Relaxed structures: R-3m RbErO2(0001) on P-3m1 PtS2(0001)

2 cells of RbErO2(0001) on 2 of PtS2(0001), with [11-20] along [11-20]; the film is strained by +3.8% and +3.8% in the plane and −2.4% along its normal. The learned potential PET-MAD placed the film on the substrate, for up to three pairs of terminations. DFT then relaxed up to 6 Å on each side of the interface, with the rest of the substrate held and the rest of the film rigid, and the same atoms of each slab alone.

The interface (6 Er, 12 O, 10 Pt, 6 Rb and 20 S atoms), relaxed in r2SCAN+rVV10:
54
Lattice="3.5561 0 0 0 6.1594 0 0 0 57.6" pbc="T T F"
S 1.774 1.02 6.583
S 3.552 4.1 6.583
Pt 1.774 3.072 7.82
Pt 3.552 6.152 7.82
S 3.552 2.048 9.033
S 1.774 5.128 9.033
S 1.778 1.027 11.666
S 0 4.106 11.666
Pt 0 0 12.891
Pt 1.778 3.08 12.891
S 0 2.053 14.116
S 1.778 5.133 14.116
S 1.778 1.027 16.76
S 0 4.106 16.76
Pt 0 0 17.985
Pt 1.778 3.08 17.985
S 0 2.053 19.21
S 1.778 5.133 19.21
S 1.778 1.027 21.853
S 0 4.106 21.853
Pt 0 0 23.078
Pt 1.778 3.08 23.078
S 0 2.053 24.303
S 1.778 5.133 24.303
S 1.79 1.026 26.994
S 0.01 4.104 26.993
Pt 1.788 3.074 28.215
Pt 0.012 6.156 28.217
S 0.01 2.047 29.458
S 1.791 5.123 29.455
Rb 0.047 4.124 32.39
O 1.831 3.054 34.293
O 0.053 5.996 34.402
Er 0.053 1.929 35.299
Er 1.831 5.041 35.424
O 1.831 0.962 36.45
O 0.053 3.976 36.509
Rb 1.833 2.979 38.538
Rb 0.055 6.059 38.538
O 0.054 1.952 40.614
O 1.832 5.031 40.614
Er 1.832 0.926 41.695
Er 0.054 4.005 41.695
O 1.833 2.978 42.775
O 0.055 6.058 42.775
Rb 0.055 1.952 44.851
Rb 1.833 5.032 44.851
O 1.829 0.882 46.941
O 0.05 4.031 46.889
Er 1.829 2.96 47.983
Er 0.049 6.073 48.123
O 0.053 2.003 49.08
O 1.831 4.949 49.197
Rb 0.053 3.858 51.01

The strained slab of R-3m RbErO2(0001) alone (6 Er, 12 O and 6 Rb atoms), relaxed in r2SCAN+rVV10:
24
Lattice="3.5561 0 0 0 6.1594 0 0 0 32" pbc="T T F"
Rb 0.067 4.138 6.798
O 1.845 3.068 8.538
O 0.067 6.004 8.664
Er 0.067 1.929 9.605
Er 1.845 5.053 9.737
O 1.845 0.972 10.729
O 0.067 3.977 10.787
Rb 1.846 2.983 12.844
Rb 0.068 6.063 12.844
O 0.068 1.956 14.921
O 1.846 5.035 14.921
Er 1.845 0.93 16.001
Er 0.067 4.009 16.001
O 1.847 2.982 17.081
O 0.069 6.062 17.081
Rb 0.068 1.956 19.158
Rb 1.846 5.036 19.158
O 1.842 0.886 21.247
O 0.064 4.035 21.195
Er 1.843 2.964 22.289
Er 0.062 6.077 22.429
O 0.066 2.007 23.386
O 1.845 4.952 23.503
Rb 0.067 3.862 25.316
